Relaxed structures: amorphous SiO2/HfO2 with an oxide layer of 75% Ag and 25% Li

Each slab has the added oxide between SiO2 below and HfO2 above. Learned potentials melted, quenched and relaxed it. DFT then relaxed only its middle, for up to 12 steps.

A slab (Ag6Hf24Li2O100Si24), relaxed in r2SCAN:
156
Lattice="10.5 0 0 0 10.5 0 0 0 28" pbc="T T F"
O 7.487 4.775 5.022
O 4.785 4.361 5.132
O 6.222 2.207 5.295
O 2.153 3.563 5.492
O 9.976 4.324 5.456
O 9.567 6.902 5.487
Si 6.265 3.812 5.581
O 1.538 8.068 5.707
O 0.274 1.742 5.781
Si 8.825 5.439 5.785
O 8.296 1.01 5.948
O 9.984 9.557 5.876
O 6.051 10.086 5.854
Si 0.625 3.317 6.026
Si 3.409 4.463 6.014
O 2.889 5.972 6.036
O 4.306 8.141 6.111
Si 10.488 8.053 6.226
Si 6.728 1.001 6.278
Si 9.77 0.587 6.369
Si 2.859 7.511 6.476
Si 5.507 8.925 6.858
O 6.395 3.799 7.201
O 8.242 5.737 7.272
O 6.797 7.999 7.296
O 3.838 4.085 7.548
O 0.604 3.731 7.58
O 6.477 1.127 7.906
O 0.049 7.833 7.877
O 9.853 0.628 7.976
Si 7.15 6.618 8.089
O 2.609 7.785 8.06
Si 5.287 4.387 8.21
O 4.895 9.647 8.176
O 5.663 5.964 8.277
Si 1.242 8.182 8.874
Si 5.895 0.147 9.065
Si 0.644 3.353 9.175
O 1.244 9.758 9.243
Si 0.294 0.557 9.272
O 1.283 1.844 9.308
O 7.689 7.066 9.546
O 5.592 3.685 9.607
O 9.646 3.162 9.822
O 6.865 9.593 9.806
Li 3.859 8.351 9.94
O 1.435 4.41 10.096
O 5.273 1.141 10.182
O 1.247 7.363 10.22
O 9.684 0.611 10.468
Si 6.794 8.084 10.517
O 5.294 7.532 10.659
Si 5.904 2.568 10.772
Si 9.12 2.106 10.954
O 7.514 2.239 10.981
Ag 5.071 5.466 11.573
Si 1.259 4.702 11.739
Si 1.595 7.527 11.822
O 2.677 8.8 11.852
O 7.51 8.227 11.951
O 5.203 3.176 12.053
O 2.24 6.012 12.09
Ag 8.794 6.434 12.101
O 10.287 4.971 12.226
O 9.858 2.154 12.401
O 1.811 3.278 12.431
Ag 9.351 9.644 12.549
O 0.349 7.94 12.679
Ag 5.926 9.578 12.792
O 1.575 0.665 12.92
Li 3.972 2.105 12.871
O 4.135 0.207 13.07
Si 0.833 2.14 13.125
Si 2.722 9.954 13.078
O 2.496 9.048 14.408
Ag 10.035 6.864 14.522
O 0.639 2.521 14.675
O 8.473 8.527 14.671
Ag 6.216 8.43 15.266
O 10.408 10.353 15.389
O 7.709 0.441 15.462
Si 8.874 9.813 15.537
O 3.827 7.153 15.812
Si 2.556 8.165 15.752
O 1.25 7.228 16.056
Hf 0.62 1.46 16.318
O 2.612 1.361 16.463
O 2.703 9.25 17
O 9.257 1.791 17.235
O 5.736 1.896 17.241
O 8.794 9.574 17.192
O 9.334 4.618 17.278
O 5.898 4.691 17.289
O 2.404 5.002 17.343
O 6.063 7.175 17.291
O 5.72 9.861 17.283
Hf 4.298 6.005 17.445
O 9.28 7.089 17.355
Hf 4.106 0.702 17.534
Hf 7.46 0.762 17.5
Hf 0.481 5.941 17.486
Hf 7.639 5.97 17.79
O 0.853 2.432 18.251
Hf 9.393 3.214 18.716
Hf 5.795 3.308 18.779
O 3.972 7.466 18.787
Hf 5.864 8.579 18.821
Hf 9.359 8.579 18.822
O 3.896 2.257 18.861
Hf 2.36 3.597 18.852
O 0.765 7.381 18.851
Hf 2.251 8.738 18.911
O 7.555 2.256 18.983
O 7.614 7.443 19.209
O 0.554 4.733 19.284
O 7.586 4.712 19.313
O 4.166 4.772 19.266
O 0.559 9.894 19.252
O 3.979 10.037 19.274
O 7.517 10.002 19.274
O 2.321 3.577 20.943
O 5.823 3.574 20.941
O 9.318 3.576 20.94
O 2.325 8.827 20.947
O 5.818 8.826 20.941
O 9.32 8.825 20.944
O 2.32 0.855 21.139
O 5.818 0.854 21.14
O 9.32 0.852 21.137
O 2.321 6.105 21.137
O 5.821 6.103 21.135
O 9.321 6.104 21.138
Hf 0.57 4.992 21.425
Hf 4.07 4.991 21.424
Hf 7.57 4.991 21.424
Hf 0.57 10.242 21.428
Hf 4.069 10.24 21.429
Hf 7.568 10.241 21.425
Hf 2.32 2.328 22.528
Hf 5.82 2.328 22.528
Hf 9.319 2.329 22.525
Hf 2.322 7.576 22.53
Hf 5.821 7.577 22.526
Hf 9.321 7.577 22.529
O 0.567 3.624 22.899
O 4.071 3.623 22.899
O 7.57 3.625 22.902
O 7.571 6.432 22.95
O 0.569 8.873 22.903
O 4.073 8.872 22.905
O 7.567 8.874 22.9
O 0.569 1.183 22.952
O 4.068 1.181 22.954
O 7.57 1.182 22.95
O 0.571 6.432 22.952
O 4.072 6.43 22.95

A slab (Ag6Hf24Li2O100Si24), relaxed in r2SCAN:
156
Lattice="10.5 0 0 0 10.5 0 0 0 28" pbc="T T F"
O 8.751 1.072 5.075
O 0.899 1.515 5.192
O 9.747 3.645 5.283
O 7.981 8.925 5.353
O 6.188 0.344 5.553
O 3.649 1.097 5.607
O 9.071 6.394 5.559
Si 9.928 2.061 5.663
Si 7.746 10.481 5.792
O 7.373 4.471 5.931
Si 8.949 4.845 6.064
Si 2.13 1.106 6.19
Si 8.864 7.868 6.234
O 10.311 8.581 6.313
Si 5.07 1.144 6.405
O 5.533 2.681 6.571
O 1.906 10.106 6.767
Si 6.373 3.944 7.082
O 9.815 1.931 7.292
O 2.064 2.247 7.324
O 8.029 0.079 7.398
O 5.334 5.141 7.423
Si 0.784 9.171 7.45
O 9.45 4.824 7.621
O 8.181 7.773 7.719
O 4.922 0.519 7.905
O 1.421 7.861 8.136
Si 9.256 0.728 8.231
O 7.304 3.575 8.376
O 10.433 10.126 8.462
O 3.167 4.187 8.572
Si 4.35 5.271 8.691
Si 2.384 2.801 8.787
O 3.718 6.763 8.771
Si 8.418 4.661 8.897
Si 7.386 7.6 9.091
O 5.848 8.095 9.136
Si 2.445 7.484 9.321
O 7.622 6.004 9.4
Si 4.729 1.081 9.458
O 3.2 1.625 9.549
O 8.783 1.17 9.709
O 1.074 3.085 9.685
O 5.579 2.344 10.054
O 3.196 8.688 10.098
O 9.235 4.146 10.169
O 5.015 4.942 10.151
O 1.788 6.28 10.171
O 8.129 8.525 10.179
Si 4.857 8.705 10.351
O 5.091 10.325 10.396
Si 0.032 3.457 10.836
Si 5.341 3.595 11.091
O 10.23 7.306 11.115
Si 9.023 0.948 11.332
Si 9.163 8.492 11.397
Si 0.905 6.281 11.484
O 9.775 9.985 11.52
Li 5.841 6.161 11.628
O 10.076 2.179 11.71
O 5.311 7.978 11.691
O 0.616 4.674 11.834
O 6.511 4.177 11.994
O 4.069 3.23 12.056
O 7.738 0.971 12.264
O 1.763 6.801 12.739
O 8.372 7.932 12.706
Ag 6.386 9.658 12.777
Ag 8.193 4.614 13.13
Si 3.546 3.279 13.619
Ag 6.43 1.851 13.73
O 1.967 2.803 13.672
Ag 2.035 0.645 13.811
O 9.814 5.867 13.836
O 0.061 8.419 13.946
Si 9.262 7.416 14.005
Si 1.617 7.904 13.976
O 2.644 9.102 14
O 3.257 4.822 14.112
Hf 1.177 4.8 14.294
O 4.554 2.493 14.628
Ag 4.513 10.209 15.121
O 1.593 6.8 15.191
O 8.311 7.63 15.23
O 0.576 3.921 15.85
Li 4.019 5.011 15.772
Ag 8.252 2.328 16.394
O 5.996 0.746 16.637
O 10.236 1.29 16.828
O 6.386 3.514 16.768
O 2.953 1.063 16.877
O 3.156 3.608 16.86
O 3.275 6.226 17.039
O 6.416 6.226 17.048
O 6.426 8.722 17.032
O 3.187 8.75 16.96
Hf 1.386 2.437 17.132
Hf 4.803 2.36 17.145
O 10.092 6.66 17.125
Hf 1.52 7.462 17.228
Hf 8.088 7.497 17.186
Hf 4.822 7.63 17.569
O 8.591 9.21 18.085
O 1.052 9.212 18.161
O 8.539 3.955 18.262
Hf 6.655 4.762 18.415
Hf 2.999 10.253 18.428
Hf 6.529 10.321 18.363
Hf 9.971 0.115 18.453
O 1.193 3.889 18.538
Hf 10.031 5.147 18.529
Hf 3.129 4.876 18.552
O 4.845 3.779 18.736
O 4.78 1.145 18.876
O 1.347 1.18 18.932
O 1.462 6.41 18.939
O 4.774 9.147 18.878
O 8.188 1.059 18.956
O 8.253 6.382 18.963
O 4.763 6.312 19.058
O 3.04 5.205 20.608
O 6.542 5.207 20.606
O 10.048 5.213 20.611
O 3.042 10.457 20.603
O 6.546 10.456 20.604
O 10.041 10.462 20.605
O 3.043 2.483 20.8
O 6.545 2.483 20.799
O 10.043 2.49 20.797
O 3.043 7.732 20.802
O 6.545 7.733 20.8
O 10.045 7.738 20.799
Hf 1.291 1.372 21.086
Hf 4.793 1.37 21.087
Hf 8.295 1.37 21.089
Hf 1.293 6.62 21.094
Hf 4.793 6.619 21.091
Hf 8.295 6.621 21.09
Hf 3.043 3.954 22.191
Hf 6.544 3.954 22.189
Hf 10.044 3.956 22.191
Hf 3.044 9.206 22.188
Hf 6.545 9.206 22.189
Hf 10.044 9.208 22.19
O 1.292 0 22.558
O 1.292 2.806 22.615
O 4.794 2.806 22.614
O 8.296 2.807 22.617
O 1.294 5.249 22.57
O 4.792 5.247 22.564
O 8.291 5.248 22.561
O 1.294 8.06 22.618
O 4.794 8.057 22.614
O 8.295 8.057 22.617
O 4.793 10.498 22.56
O 8.292 10.499 22.564

A slab (Ag6Hf24Li2O100Si24), relaxed in r2SCAN:
156
Lattice="10.5 0 0 0 10.5 0 0 0 29" pbc="T T F"
O 8.5 3.417 5.249
O 6.526 1.433 5.767
Si 7.221 2.867 6.168
O 3.839 0.305 6.337
O 5.876 3.805 6.381
Si 9.366 3.855 6.638
Si 5.399 0.698 6.733
O 9.153 5.465 6.791
O 0.466 3.497 6.858
O 6.089 9.77 7.001
O 1.533 9.385 7.188
Si 2.679 0.043 7.484
O 8.234 2.994 7.521
O 3.312 3.668 7.481
O 7.688 7.738 7.579
O 1.906 1.447 7.716
Si 4.943 3.433 7.692
Si 1.785 3.06 7.783
O 5.182 1.82 7.924
Si 8.811 6.591 7.911
O 10.291 7.312 8.104
Si 6.584 8.789 8.168
Si 1.046 8.331 8.367
O 2.461 7.602 8.81
O 5.242 8.067 8.791
O 3.459 9.999 8.831
O 5.672 4.279 8.871
O 8.081 5.749 9.109
O 7.314 9.8 9.217
O 1.367 3.552 9.28
Si 3.756 8.474 9.362
O 0.505 9.265 9.581
Si 6.822 4.958 9.783
O 5.93 5.939 10.741
O 7.542 3.899 10.784
Si 7.519 9.805 10.81
Si 1.751 3.535 10.864
O 0.09 7.1 10.986
O 3.804 8.487 10.987
Si 10.407 8.7 10.967
O 8.836 8.954 11.129
O 3.3 3.078 11.162
O 7.64 0.795 11.419
O 1.561 5.036 11.455
O 6.312 9.021 11.498
O 0.858 2.547 11.812
Si 0.366 5.937 12.07
O 9.559 4.971 12.204
Si 4.906 8.664 12.177
O 0.662 9.457 12.158
Si 8.14 4.216 12.261
Si 5.664 5.767 12.327
Si 3.884 3.177 12.695
O 4.64 4.602 12.768
O 5.13 7.196 12.879
Si 7.944 1.189 12.97
O 7.11 5.304 12.953
O 8.087 2.809 13.066
O 4.802 1.947 13.17
O 4.579 9.817 13.258
O 9.29 0.431 13.417
Si 1.141 2.465 13.447
O 0.751 6.652 13.453
Si 0.202 10.167 13.527
O 2.622 3.147 13.723
O 1.29 0.846 13.801
O 6.791 0.605 13.936
Si 5.173 0.618 14.069
O 0.115 3.264 14.323
O 2.533 8.454 14.59
O 0.059 8.97 14.644
Si 1.154 7.66 14.702
Ag 9.571 4.921 15.187
Ag 3.856 6.903 15.229
Ag 6.508 5.668 15.303
Li 2.687 10.307 15.399
O 4.654 0.596 15.608
Ag 7.454 3.159 15.994
O 8.367 6.497 16.01
O 1.05 6.684 15.976
Ag 10.125 1.923 16.102
Li 2.611 3.293 16.135
Ag 8.567 8.814 16.068
O 4.632 5.181 16.178
O 8.18 1.075 16.286
O 1.76 1.501 16.415
Hf 4.742 0.402 17.812
O 2.565 4.487 17.76
O 6.786 4.55 17.841
O 2.977 9.773 17.758
O 6.501 9.759 17.805
O 9.998 4.826 17.879
Hf 1.188 6.203 17.947
O 3.094 7.042 17.926
O 6.357 7.072 17.91
O 9.955 7.44 17.878
Hf 4.741 5.845 18.031
Hf 8.271 6.18 18.013
O 10.025 10.281 18.067
Hf 1.453 0.685 18.151
Hf 8.024 0.655 18.176
O 6.143 1.766 18.432
O 3.423 1.744 18.606
O 8.487 2.337 19.221
O 0.991 2.321 19.254
Hf 6.684 3.43 19.423
Hf 2.78 3.452 19.402
Hf 3.037 8.493 19.444
Hf 9.994 8.719 19.44
Hf 10.001 3.662 19.485
Hf 6.416 8.477 19.461
O 1.233 7.502 19.569
O 8.221 7.512 19.613
O 4.726 4.406 19.651
O 4.728 7.354 19.801
O 4.742 9.964 19.76
O 1.218 4.821 19.945
O 8.25 4.804 19.936
O 1.345 9.988 19.932
O 8.183 10 19.926
O 2.988 3.594 21.567
O 6.485 3.598 21.57
O 9.991 3.602 21.566
O 2.99 8.846 21.558
O 6.489 8.849 21.562
O 9.989 8.851 21.566
O 2.991 0.873 21.761
O 6.492 0.877 21.755
O 9.991 0.878 21.753
O 2.989 6.12 21.754
O 6.491 6.124 21.757
O 9.988 6.128 21.764
Hf 1.236 5.009 22.049
Hf 4.739 5.005 22.048
Hf 1.24 10.26 22.044
Hf 4.741 10.259 22.045
Hf 8.241 10.261 22.045
Hf 8.24 5.012 22.051
Hf 9.991 2.345 23.147
Hf 2.991 7.593 23.142
Hf 6.491 7.596 23.146
Hf 2.99 2.343 23.151
Hf 6.491 2.343 23.151
Hf 9.99 7.598 23.151
O 1.236 3.637 23.523
O 4.735 3.638 23.527
O 8.242 3.637 23.521
O 1.242 8.889 23.517
O 4.739 8.888 23.516
O 8.239 8.89 23.519
O 1.239 1.195 23.573
O 4.743 1.196 23.572
O 8.241 1.195 23.573
O 1.242 6.447 23.575
O 4.74 6.447 23.568
O 8.238 6.448 23.579

A slab (Ag6Hf24Li2O100Si24), relaxed in r2SCAN:
156
Lattice="10.5 0 0 0 10.5 0 0 0 28" pbc="T T F"
O 1.021 2.878 5.189
O 8.848 3.365 5.169
O 9.662 0.844 5.32
O 8.934 8.699 5.316
O 3.728 3.622 5.355
O 1.872 5.429 5.376
O 8.555 5.945 5.399
O 5.6 1.878 5.657
Si 10.038 2.383 5.709
O 6.349 4.383 5.651
Si 2.183 3.877 5.785
Si 7.954 4.515 5.915
O 3.03 7.819 6.003
Si 5.149 3.364 6.103
Si 9.135 7.288 6.118
Si 8.817 10.15 6.051
O 4.617 9.996 6.172
O 7.244 10.468 6.168
Si 1.817 6.752 6.331
O 0.26 7.228 6.296
Si 5.798 0.552 6.548
Si 4.233 8.568 6.838
O 5.679 7.827 7.033
O 10.024 2.492 7.337
O 2.139 3.711 7.405
O 8.171 4.303 7.531
O 8.223 7.359 7.477
O 9.385 9.998 7.553
O 4.959 3.397 7.73
O 2.187 6.271 7.842
O 5.723 0.973 8.13
Si 6.803 7.678 8.202
Si 9.48 3.697 8.279
O 1.15 9.013 8.35
O 0.044 4.913 8.381
Si 1.66 4.864 8.438
O 3.749 8.803 8.352
Si 10.202 9.527 8.834
Si 5.332 2.346 8.918
O 6.318 6.514 9.214
O 7.039 8.972 9.202
Si 2.443 8.762 9.302
O 9.321 3.061 9.741
O 9.498 8.393 9.747
O 10.378 0.322 9.774
O 6.54 3.022 9.776
O 4.189 2.031 10.048
O 2.163 4.661 9.959
O 1.832 7.648 10.386
Si 8.065 8.711 10.459
O 2.627 9.84 10.569
Si 6.156 6.71 10.85
Si 9.92 0.124 11.304
Si 9.561 3.071 11.342
Si 6.602 3.665 11.268
O 7.559 7.465 11.322
O 6.196 5.193 11.406
O 4.914 7.523 11.362
O 8.379 10.042 11.37
Si 1.84 4.444 11.549
Si 1.811 8.791 11.582
Si 4.072 2.237 11.673
O 0.268 4.051 11.705
O 9.946 1.594 11.921
O 8.08 3.451 11.898
O 2.808 3.195 11.992
O 0.438 9.589 12.04
Ag 4.863 9.46 12.122
O 5.521 2.84 12.171
O 2.095 5.666 12.542
O 3.961 0.91 12.612
O 2.438 8.226 12.938
Ag 7.487 1.335 13.55
Si 1.862 6.827 13.695
Ag 2.35 0.334 13.903
O 9.353 2.703 14.243
O 0.427 7.077 14.262
Ag 8.308 4.547 14.462
Ag 4.993 0.923 14.589
Ag 5.109 6.481 14.631
O 2.956 6.535 14.884
Li 9.949 8.51 14.939
O 8.493 10.301 15.02
O 7.15 6.273 15.056
Hf 9.911 1.246 15.306
O 1.051 10.32 15.431
O 5.954 0.889 16.423
O 0.649 2.22 16.645
Hf 7.685 6.748 16.843
O 8.997 8.387 16.77
O 3.708 8.493 16.774
O 6.429 8.463 16.836
O 3.707 4.744 16.899
Hf 2.63 6.607 16.914
Hf 7.54 10.162 16.947
O 3.244 1.416 16.974
O 8.743 1.444 16.96
O 8.623 4.922 17.01
Hf 2.316 10 17.09
O 1.182 5.186 17.292
Li 7.748 3.166 17.358
Hf 2.227 3.277 17.418
O 1.282 8.04 17.437
O 6.028 3.127 18.122
Hf 4.95 1.367 18.239
O 6.184 6.388 18.212
Hf 5.041 8.455 18.339
Hf 10.145 1.581 18.448
Hf 10.002 4.816 18.406
Hf 10.123 8.575 18.419
O 0.811 10.369 18.353
Hf 4.998 4.773 18.456
O 6.134 10.232 18.621
O 3.628 6.68 18.776
O 9.193 6.712 18.837
O 3.602 10.082 18.819
O 8.815 10.151 18.801
O 3.603 3.129 18.932
O 0.913 3.173 18.906
O 8.859 3.164 18.931
O 4.79 1.415 20.536
O 10.037 1.412 20.516
O 4.788 4.913 20.535
O 10.038 4.907 20.52
O 4.79 8.409 20.534
O 10.038 8.412 20.518
O 2.262 1.411 20.723
O 7.509 1.408 20.72
O 2.263 4.907 20.726
O 7.508 4.909 20.713
O 2.264 8.412 20.725
O 7.509 8.408 20.71
Hf 3.38 3.159 21.021
Hf 8.627 3.159 20.998
Hf 3.381 6.66 21.018
Hf 8.628 6.659 20.998
Hf 3.378 10.162 21.017
Hf 8.626 10.158 20.997
Hf 0.785 1.408 22.106
Hf 6.045 1.407 22.117
Hf 0.789 4.906 22.108
Hf 6.045 4.908 22.115
Hf 0.789 8.409 22.106
Hf 6.047 8.406 22.113
O 1.937 3.156 22.542
O 4.751 3.163 22.495
O 7.193 3.16 22.531
O 9.995 3.158 22.473
O 1.936 6.659 22.535
O 4.749 6.66 22.494
O 7.194 6.659 22.529
O 9.996 6.66 22.472
O 1.935 10.159 22.539
O 4.749 10.162 22.489
O 7.193 10.153 22.531
O 9.993 10.164 22.471

A slab (Ag6Hf24Li2O100Si24), relaxed in r2SCAN:
156
Lattice="10.5 0 0 0 10.5 0 0 0 28" pbc="T T F"
O 0.013 8.662 5.043
O 0.058 4.29 5.051
O 8.322 10.027 5.122
O 9.067 2.102 5.159
O 1.52 6.485 5.294
O 8.272 7.332 5.316
O 6.614 1.457 5.44
O 2.605 4.09 5.416
O 2.578 8.879 5.383
O 8.034 4.657 5.513
Si 9.26 3.594 5.72
Si 9.034 8.709 5.692
Si 8.101 0.973 5.795
Si 1.323 4.971 5.79
Si 1.286 8.006 5.771
O 4.821 10.1 5.806
O 4.25 2.17 5.9
O 4.728 7.453 5.937
O 4.949 4.838 6.238
Si 3.943 8.838 6.233
Si 5.319 1.043 6.296
Si 3.852 3.66 6.328
Si 8.076 6.075 6.32
Si 5.199 6.271 6.943
O 6.773 6.34 7.204
O 9.481 3.463 7.337
O 9.126 8.83 7.317
O 8.233 0.871 7.418
O 1.112 4.947 7.419
O 9.29 6.03 7.402
O 1.049 8.034 7.384
O 3.565 8.89 7.812
O 5.707 0.946 7.886
O 3.523 3.583 7.888
Si 10.117 4.784 8.041
Si 10.39 8.672 8.319
O 4.507 6.543 8.39
Si 7.152 0.854 8.637
O 1.491 1.993 8.665
O 0.262 10.215 8.708
Si 2.69 3.008 9.131
Si 3.971 7.913 9.051
O 7.187 2.188 9.53
O 7.268 10.042 9.521
O 10.147 4.758 9.633
Si 0.506 1.023 9.664
O 9.992 7.915 9.697
O 9.685 2.031 9.873
O 2.296 4.418 9.854
O 2.774 7.292 9.946
O 5.082 8.601 9.992
O 3.725 2.235 10.124
Li 5.95 3.35 10.503
Si 2.645 5.804 10.623
Si 6.499 9.088 10.584
Si 8.353 2.41 10.678
O 7.534 7.889 10.818
O 0.883 0.586 11.134
Si 9.149 7.844 11.11
Si 10.438 5.186 11.167
O 7.746 3.803 11.26
O 3.976 5.488 11.505
O 1.28 6.005 11.463
O 9.216 6.242 11.496
Si 3.918 1.82 11.702
O 8.138 1.275 11.847
O 5.582 1.929 11.814
O 6.293 9.89 11.965
O 3.456 0.414 12.225
O 10.115 4.088 12.309
O 9.652 8.723 12.332
Li 9.894 0.193 12.44
Si 6.655 0.887 12.473
O 3.378 3.109 12.55
Ag 1.821 9.327 12.456
Si 3.883 4.618 12.911
Hf 8.374 4.818 12.972
O 5.379 4.552 13.563
O 2.785 5.296 13.847
O 6.727 0.981 14.051
Ag 2.657 0.902 14.194
O 9.05 6.28 14.273
O 1.418 7.908 14.254
O 9.544 10.415 14.463
O 8.055 3.787 14.581
Hf 10.003 8.463 14.73
O 4.597 7.651 15.083
Hf 2.855 6.79 15.171
O 7.943 8.599 15.404
Hf 7.822 0.169 15.475
Hf 5.584 4.348 15.572
Hf 8.909 5.034 15.94
O 3.228 1.881 16
Ag 1.835 3.398 16.007
O 0.392 4.94 16.122
O 6.847 5.807 16.094
O 3.981 5.134 16.239
Hf 6.208 7.929 16.176
O 5.933 9.975 16.282
O 5.779 2.64 16.547
O 0.127 8.803 16.594
Hf 4.463 0.714 17.011
O 2.203 7.037 17.04
O 8.168 1.199 17.146
O 3.092 9.9 17.43
O 9.154 6.471 17.465
O 8.26 4.028 17.656
Ag 10.374 2.455 17.78
Hf 0.647 6.099 17.838
O 6.327 7.422 18.051
Hf 6.973 2.485 18.195
Hf 1.371 9.371 18.195
Ag 3.754 5.783 18.377
Hf 7.537 5.964 18.63
O 0.274 0.436 18.728
O 5.328 1.174 18.729
Ag 8.569 10.048 18.775
O 6.159 4.414 19.05
O 1.036 4.576 18.985
O 0.747 7.638 19.175
O 7.221 1.913 20.099
O 2.08 9.93 20.24
O 9.737 2.416 20.276
O 9.336 5.668 20.274
O 7.171 6.727 20.452
O 7.343 9.558 20.508
O 3.754 5.941 20.568
O 4.659 9.315 20.649
Hf 0.548 0.765 20.849
Hf 0.262 4.11 20.814
Hf 5.246 4.423 20.835
Hf 5.688 0.661 20.917
O 4.551 2.501 20.989
Hf 0.154 7.372 21.071
O 10.196 9.341 21.185
O 1.575 2.661 21.341
Hf 5.826 7.844 21.596
Hf 8.246 2.346 21.759
O 1.19 5.567 21.82
O 6.879 3.841 21.881
Hf 8.034 5.654 21.977
Hf 3.034 9.481 22.052
Hf 8.419 9.625 22.218
O 5.756 5.917 22.283
O 1.737 7.894 22.278
O 7.068 0.802 22.425
O 9.566 0.896 22.37
Hf 3.161 2.251 22.422
O 9.342 4.034 22.402
Hf 3.044 6.154 22.383
O 4.352 0.562 22.543
O 9.117 7.314 22.462
O 1.839 0.543 22.582
O 4.123 7.867 22.816
O 3.491 4.202 22.897
O 6.885 8.602 22.989

A slab (Ag6Hf24Li2O100Si24), relaxed in r2SCAN:
156
Lattice="10.5 0 0 0 10.5 0 0 0 28" pbc="T T F"
O 4.976 3.59 5.2
O 7.311 4.863 5.252
O 5.118 6.359 5.26
O 6.064 8.851 5.312
O 5.819 0.955 5.401
O 8.28 0.032 5.533
O 8.697 2.614 5.506
O 0.345 1.408 5.579
O 3.318 1.573 5.678
Si 5.746 4.946 5.716
O 3.46 8.271 5.915
Si 6.719 10.214 5.937
Si 4.845 2.131 5.952
O 9.864 5.05 6.009
Si 5.002 7.804 5.99
Si 9.296 1.217 6.082
Si 8.514 4.124 6.064
Si 1.825 1.175 6.256
O 1.703 10.051 6.262
O 1.164 7.209 6.467
Si 2.095 8.552 6.742
Si 0.31 5.913 7.041
O 5.679 4.941 7.349
O 1.847 2.175 7.544
O 5.481 2.404 7.462
O 7.958 3.794 7.56
O 5.318 7.782 7.59
O 6.62 9.999 7.574
O 9.252 0.925 7.712
O 1.253 4.799 7.774
Si 6.4 3.652 8.033
O 9.771 6.56 8.067
O 2.117 8.838 8.34
Si 1.799 3.466 8.523
Si 5.643 9.071 8.523
O 8.858 8.914 8.741
O 4.357 10.012 8.841
Si 8.995 0.06 9.05
O 3.24 3.756 9.142
Si 9.251 7.432 9.299
Si 2.936 9.574 9.506
O 6.456 3.3 9.631
Ag 4.361 1.894 9.718
O 0.852 2.739 9.732
O 7.995 1.12 9.865
O 6.292 8.711 9.9
O 10.34 0.182 9.957
O 8.189 6.39 9.989
O 2.342 0.484 10.093
Si 0.935 1.251 10.432
O 10.442 7.629 10.355
Si 7.617 2.548 10.552
O 3.07 8.511 10.701
O 8.723 3.766 10.788
Ag 3.611 5.242 10.766
O 1.339 5.357 11.001
Ag 5.819 7.061 11.102
Li 0.336 3.83 11.269
Si 8.292 5.35 11.264
Si 0.447 6.567 11.482
O 0.779 1.605 12.006
O 7.037 2.159 12.016
O 6.895 5.327 11.999
O 9.584 5.871 12.135
Si 2.733 8.194 12.249
O 1.233 7.601 12.471
O 3.782 6.989 12.665
Ag 5.311 4.336 13.053
O 2.958 9.456 13.191
O 9.165 1.414 13.533
Si 7.601 1.946 13.547
Si 0.31 1.585 13.593
O 0.848 2.995 14.197
O 3.397 4.884 14.158
Si 3.64 6.482 14.244
O 6.603 0.905 14.293
O 7.599 3.397 14.276
O 0.9 0.344 14.452
O 3.838 2.208 14.786
O 2.42 7.343 14.883
O 5.027 6.949 14.97
Hf 2.29 9.44 15.074
Hf 2.426 3.437 15.378
Hf 5.109 1.099 15.652
Ag 0.617 6.364 15.823
Ag 9.317 0.022 15.862
O 3.953 9.954 16.062
Hf 8.053 3.745 16.203
O 9.354 2.337 16.45
O 6.483 2.367 16.545
O 1.006 8.836 16.48
O 9.309 5.331 16.587
Si 5.312 7.038 16.578
O 2.845 4.801 16.811
O 1.724 2.324 17.016
O 6.177 8.418 16.957
O 5.757 5.563 17.079
O 3.849 7.279 17.363
O 4.379 1.615 17.644
O 9.1 9.164 17.658
Li 1.49 4.13 17.961
O 8.014 3.636 18.331
Hf 0.489 9.054 18.308
Hf 9.53 2.073 18.445
Hf 4.126 5.128 18.412
Hf 4.256 9.043 18.385
Hf 6.279 2.038 18.491
O 7.941 0.876 18.591
Hf 2.642 1.747 18.639
Hf 9.237 5.592 18.601
Hf 7.385 8.843 18.621
O 2.541 10.003 18.579
O 7.979 7.026 18.883
O 0.314 0.549 19.007
O 0.021 3.828 19.038
O 0.257 7.121 18.969
O 5.68 10.421 18.994
O 2.86 3.671 19.086
O 5.478 3.784 19.096
O 5.449 7.559 19.194
O 4.131 2.004 20.685
O 9.382 2 20.684
O 4.133 5.497 20.68
O 9.381 5.502 20.68
O 4.131 9.013 20.677
O 9.379 9.012 20.676
O 1.406 2.002 20.883
O 6.657 1.999 20.874
O 1.403 5.499 20.877
O 6.655 5.495 20.88
O 1.404 9.003 20.873
O 6.653 8.998 20.877
Hf 5.538 0.249 21.166
Hf 0.288 0.252 21.168
Hf 0.29 3.748 21.172
Hf 5.538 3.745 21.171
Hf 5.544 7.247 21.167
Hf 0.291 7.252 21.164
Hf 2.874 2 22.271
Hf 8.121 1.996 22.266
Hf 2.876 5.499 22.262
Hf 8.126 5.496 22.265
Hf 2.875 9.004 22.261
Hf 8.126 9.001 22.262
O 9.413 0.248 22.641
O 4.164 0.252 22.639
O 4.166 3.751 22.643
O 9.414 3.751 22.64
O 4.168 7.253 22.632
O 9.418 7.253 22.633
O 1.722 0.249 22.695
O 6.971 0.249 22.692
O 6.974 3.744 22.696
O 1.725 3.753 22.697
O 6.979 7.247 22.692
O 1.729 7.251 22.686
